Relaxed structures from a DFT study of interstitial O in a stack of amorphous HfO2 between Pt(111) electrodes

They can include metastable forms and reference structures, such as a clean host or a free molecule. Learned potentials proposed many of the starting structures, and made any amorphous part.

A periodic cell (Hf46O92Pt75), relaxed in HSE06:
213
Lattice="10.0476 0 0 0.3865 10.0402 0 -0.5314 -0.224 28.2501" pbc="T T T"
Pt 6.284 6.492 0.023
Pt 4.38 8.587 0.033
Pt 4.623 1.348 0.149
Pt 2.763 3.283 0.135
Pt 1.012 5.384 0.136
Pt 1.654 8.013 0.081
Pt 5.428 3.931 0.215
Pt 3.568 5.95 0.272
Pt 8.61 8.852 2.043
Pt 8.906 1.485 2.127
Pt 6.242 0.82 2.245
Pt 7.894 6.159 2.198
Pt 5.933 8.171 2.22
Pt 3.512 0.114 2.345
Pt 7.064 3.505 2.333
Pt 9.766 4.155 2.341
Pt 1.199 9.546 2.318
Pt 1.562 2.164 2.355
Pt 4.279 2.848 2.446
Pt 5.153 5.554 2.447
Pt 0.459 6.845 2.369
Pt 2.423 4.874 2.513
Pt 3.134 7.571 2.497
Pt 7.797 0.307 4.417
Pt 0.402 1.123 4.507
Pt 5.86 2.292 4.524
Pt 8.589 3.018 4.52
Pt 7.465 7.695 4.455
Pt 10.075 8.423 4.546
Pt 5.435 9.665 4.483
Pt 3.097 1.746 4.575
Pt 1.25 3.846 4.646
Pt 6.743 5.048 4.553
Pt 9.374 5.712 4.638
Pt 4.716 7.098 4.625
Pt 3.986 4.476 4.66
Pt 2.654 9.107 4.723
Pt 1.955 6.491 4.813
Pt 4.73 1.207 6.683
Pt 7.466 1.946 6.701
Pt 5.562 3.907 6.715
Pt 7.068 9.298 6.698
Pt 9.355 0.009 6.779
Pt 1.974 0.678 6.842
Pt 0.057 2.721 6.819
Pt 2.789 3.4 6.82
Pt 6.278 6.611 6.794
Pt 8.977 7.38 6.83
Pt 4.303 8.621 6.847
Pt 8.236 4.698 6.865
Pt 3.552 6.022 6.97
Pt 0.843 5.353 7.104
Pt 1.527 8.049 7.146
Pt 4.39 2.785 8.893
Pt 3.708 0.248 9.04
Pt 6.35 0.863 9.02
Pt 1.662 2.299 9.03
Pt 7.135 3.46 9.02
Pt 5.284 5.448 9.018
Pt 8.985 1.545 9.137
Pt 5.966 8.278 9.067
Pt 7.854 6.374 9.155
Pt 3.262 7.665 9.245
Pt 9.69 4.298 9.317
Pt 2.339 4.994 9.276
Pt 8.61 8.977 9.299
Pt 1.329 9.728 9.31
Pt 0.455 7.058 9.419
O 5.312 4.7 10.955
O 9.277 4.259 11.329
O 2.89 5.085 11.261
O 3.242 7.854 11.28
O 0.945 0.153 11.376
Hf 3.849 3.144 11.416
O 9.999 6.797 11.464
Hf 4.818 6.643 11.556
Hf 8.925 0.789 11.742
Hf 7.187 4.063 11.732
O 3.73 1.01 11.874
Hf 7.91 7.923 11.996
Hf 1.373 8.188 12.012
O 5.826 8.32 12.043
O 7.123 -0.064 12.115
Hf 0.986 4.917 12.176
O 6.963 6.049 12.278
O 7.917 2.348 12.488
O 2.094 3.092 12.464
O 5.401 2.994 12.688
O 9.614 8.968 12.887
Hf 5.245 0.147 13.034
Hf 2.005 1.155 13.159
O 0.035 1.618 13.23
O 1.814 6.535 13.268
O 4.639 6.365 13.548
O 2.209 9.083 13.672
O 7.227 4.171 14.007
O 0.101 4.407 13.955
O 7.777 7.637 14.035
O 3.87 1.573 14.278
Hf 8.796 2.743 14.363
Hf 6.534 6.059 14.492
O 4.646 9.105 14.471
O 6.377 0.902 14.617
Hf 3.245 7.477 14.558
Hf 5.533 2.797 14.769
Hf 9.324 8.794 15.04
O 1.694 1.27 15.274
O 8.841 0.897 15.385
O 0.213 7.107 15.447
O 4.949 4.458 15.617
Hf 0.741 5.302 15.717
O 2.661 5.815 15.793
Hf 3.375 0.342 15.92
O 5.378 6.949 16.053
O 7.233 2.814 16.162
O 9.725 3.344 16.161
O 7.712 5.908 16.197
O 3.109 8.417 16.379
O 7.833 8.823 16.355
O 4.891 1.554 16.68
O 0.473 9.308 16.706
Hf 7.025 0.76 16.83
Hf 0.337 1.358 16.869
Hf 4.181 5.577 17.194
Hf 8.17 4.328 17.345
Hf 6.717 7.474 17.493
O 2.071 0.473 17.674
O 0.234 5.192 17.701
Hf 1.751 8.388 17.935
O 8.69 1.141 17.966
O 3.239 3.951 18.074
O 6.014 4.402 18.07
O 6.344 9.343 18.167
Hf 4.851 2.669 18.473
O 2.534 6.473 18.519
O 0.901 2.596 18.57
O 5.067 6.832 18.655
O 7.76 6.251 18.786
O 6.564 1.674 18.915
O 8.343 3.801 19.225
Hf 1.521 4.488 19.235
O 4.079 1.046 19.327
O 0.289 8.057 19.408
Hf 2.109 1.201 19.668
O 2.691 8.924 19.661
Hf 8.555 1.879 19.92
Hf 5.826 -0.034 20.135
O 0.191 0.58 20.132
Hf 6.536 4.792 20.114
O 4.905 3.612 20.286
Hf 8.933 7.02 20.308
Hf 3.716 7.129 20.275
O 2.251 2.945 20.703
O 7.356 8.24 20.668
O 0.153 5.34 20.793
O 2.68 5.382 20.861
O 7.476 0.699 21.149
O 4.936 8.677 21.21
O 7.284 3.316 21.324
O 5.176 5.987 21.251
Hf 1.136 9.021 21.273
O 9.56 2.529 21.63
O 7.724 5.824 21.556
O 2.264 0.455 21.732
O 5.053 1.136 21.677
Hf 3.773 3.871 21.981
O 2.499 7.644 21.955
O 9.927 7.657 22.042
Hf 6.329 7.369 22.332
Hf 8.88 4.301 22.403
Hf 1.338 6.026 22.485
Hf 6.684 1.877 22.733
Hf 1.025 1.873 22.761
Hf 3.921 -0.007 22.941
O 0.913 4.016 22.966
O 0.216 -0.057 23.059
O 2.941 2.45 23.247
O 5.416 3.562 23.19
O 3.01 5.173 23.508
O 7.5 8.397 23.649
O 9.548 5.805 23.718
O 4.947 8.247 23.701
O 7.855 3.42 23.92
O 5.374 0.916 24.033
O 8.085 0.99 23.983
O 6.354 6.051 23.977
Hf 9.21 9.131 24.291
O 0.608 2.342 24.771
Hf 2.292 3.772 24.823
O 2.976 0.264 24.876
Hf 6.125 4.33 25.007
O 0.778 7.896 25.038
Hf 6.014 7.661 25.379
Hf 8.722 2.197 25.53
O 4.17 3.325 25.574
Hf 9.607 6.037 25.668
Hf 4.772 1.308 25.86
O 1.264 5.048 25.908
O 8.161 7.493 25.928
Hf 2.258 8.987 25.939
O 9.148 0.169 26.033
O 6.612 2.32 26.05
O 8.216 4.465 26.075
O 3.879 7.963 26.248
O 6.176 9.553 26.193
O 5.634 5.873 26.307
Pt 8.891 -0.121 28.025
Pt 8.398 7.366 28
Pt 6.969 1.942 28.144
Pt 1.502 0.408 28.225
Pt -0.358 2.472 28.21
Pt 7.931 4.59 28.153
Pt 6.453 9.249 28.152
